Relaxed surfaces of InBi3Pb3Te8 (R-3m)

Miller indices refer to the conventional cell with roughly a = 9.0 Å, c = 22.1 Å. A slab's termination, or an adsorbate's site, needn't be the most stable one. Unless it was free, the lattice is the bulk crystal's, which may come from another functional.

A (0001) slab (12 Bi, 4 In, 12 Pb and 32 Te atoms), relaxed in r2SCAN+rVV10 with the first 22 atoms held:
60
Lattice="9.1734 0 0 0 15.8889 0 0 0 28.6311" pbc="T T F"
Te 4.587 0.102 12.535
Te 2.381 3.921 12.535
Te 6.792 3.921 12.535
Te 0 8.046 12.535
Te 2.205 11.866 12.535
Te 6.968 11.866 12.535
Te 0 0 12.582
Te 4.587 7.944 12.582
Bi 2.293 1.324 14.316
Bi 6.88 1.324 14.316
Bi 4.587 5.296 14.316
Bi 2.293 9.269 14.316
Bi 6.88 9.269 14.316
Bi 0 13.241 14.316
Te 4.587 2.648 16.049
Te 0 10.593 16.049
Te 0 2.547 16.096
Te 2.381 6.671 16.096
Te 6.792 6.671 16.096
Te 4.587 10.491 16.096
Te 2.205 14.616 16.096
Te 6.968 14.616 16.096
Bi 3.049 3.516 7.191
Bi 6.094 3.506 7.176
Bi 6.929 11.856 7.613
Te 9.146 5.332 8.752
Te 4.557 13.2 8.769
Te 2.002 9.401 8.95
Te 2.456 1.336 8.971
Te 6.734 1.387 9.011
Te 4.588 5.22 9.005
Te 6.968 9.364 9.017
Te 9.136 13.119 9.018
Pb 0.041 2.78 10.426
Pb 2.051 6.797 10.49
Pb 4.384 10.512 10.476
Pb 6.759 14.402 10.628
Pb 7.147 6.461 10.739
In 0.019 10.596 10.791
Pb 2.403 14.515 10.832
In 4.551 2.616 10.882
Pb 9.138 7.806 17.731
In 4.647 7.989 17.758
In 9.154 15.821 17.847
Pb 7.041 3.972 17.97
Pb 4.613 15.585 17.951
Pb 2.36 4.064 18.104
Pb 2.283 12.222 18.179
Pb 6.874 12.011 18.251
Te 2.152 1.279 19.592
Te 7.017 1.307 19.607
Te 2.34 9.206 19.624
Te 4.664 5.483 19.665
Te 6.817 9.152 19.671
Te 9.165 13.524 19.678
Te 0.034 5.29 19.862
Te 4.591 13.289 19.881
Bi 0.023 2.556 21.025
Bi 4.618 9.793 21.392
Bi 3.147 7.124 21.497

A (11-23) slab (9 Bi, 3 In, 9 Pb and 24 Te atoms), relaxed in r2SCAN+rVV10 with the first 19 atoms held:
45
Lattice="8.8462 0 0 -4.0898 15.1602 0 0 0 25.9856" pbc="T T F"
Te 2.507 0.654 10.991
Te 7.006 0.684 11.055
Te 0.47 8.179 11.08
Te 4.976 8.206 11.139
Pb 2.711 6.088 12.022
Bi 7.135 6.088 12.022
Pb 5.09 13.668 12.022
Te 0.447 3.97 12.906
Te 4.953 3.997 12.965
Te -1.583 11.492 12.99
Te 2.916 11.521 13.054
Pb 2.711 1.925 13.948
Bi 7.135 1.925 13.948
Bi 0.667 9.505 13.948
In 5.09 9.505 13.948
Te -1.583 7.488 14.841
Te 2.916 7.518 14.905
Te -3.62 15.013 14.931
Te 0.887 15.04 14.989
Te 4.666 1.448 7.265
Te 0.295 1.521 7.406
Pb 2.835 14.737 8.158
Bi -1.629 14.833 8.154
Pb 0.453 6.598 8.44
Te 0.528 12.298 9.058
Te 5.051 12.364 9.126
Te 2.558 4.693 9.226
Te 7.067 4.756 9.252
Bi 4.805 2.606 10.101
In 0.367 2.749 10.13
Pb 2.766 10.524 10.173
Bi -1.588 10.608 10.162
Pb 4.919 5.087 16.064
Bi 2.859 12.82 16.111
Pb -1.301 12.9 16.155
Te 5.259 10.887 16.617
Te 0.804 10.735 16.749
Te 2.77 3.053 16.869
Te 7.057 2.988 16.99
In 4.885 1.084 17.533
Bi 3.544 7.319 17.747
Pb 6.435 8.354 17.695
Bi 0.539 0.885 17.847
Te 2.958 14.301 18.695
Te -1.146 14.461 18.82

A (01-12) slab (6 Bi, 2 In, 6 Pb and 16 Te atoms), relaxed in r2SCAN+rVV10 with the first 15 atoms held:
30
Lattice="8.8462 0 0 0 9.1734 0 0 0 24.1269" pbc="T T F"
Te 0.447 0 10.36
Te 4.953 0 10.424
Pb 2.711 2.293 10.447
Bi 7.135 2.293 10.447
Pb 2.711 6.88 10.447
Bi 7.135 6.88 10.447
Te 0.47 4.587 10.469
Te 4.976 4.587 10.534
Pb 5.09 0 13.628
Te 7.263 2.381 13.593
Bi 0.667 4.587 13.628
In 5.09 4.587 13.628
Te 7.263 6.792 13.593
Te 2.916 2.381 13.664
Te 2.916 6.792 13.664
Bi 5.006 0 7.035
Te 2.552 2.123 7.314
Pb 0.631 4.587 7.291
Te 2.552 7.051 7.314
Te 7.163 2.1 7.361
Te 7.163 7.073 7.361
In 0.477 0 7.539
Pb 7.519 2.157 16.613
Bi 3.055 2.332 16.636
Bi 3.055 6.841 16.636
Pb 7.519 7.016 16.613
Te 5.134 4.587 16.714
Te 0.801 4.587 16.777
Te 0.846 0 16.926
Te 5.129 0 16.919
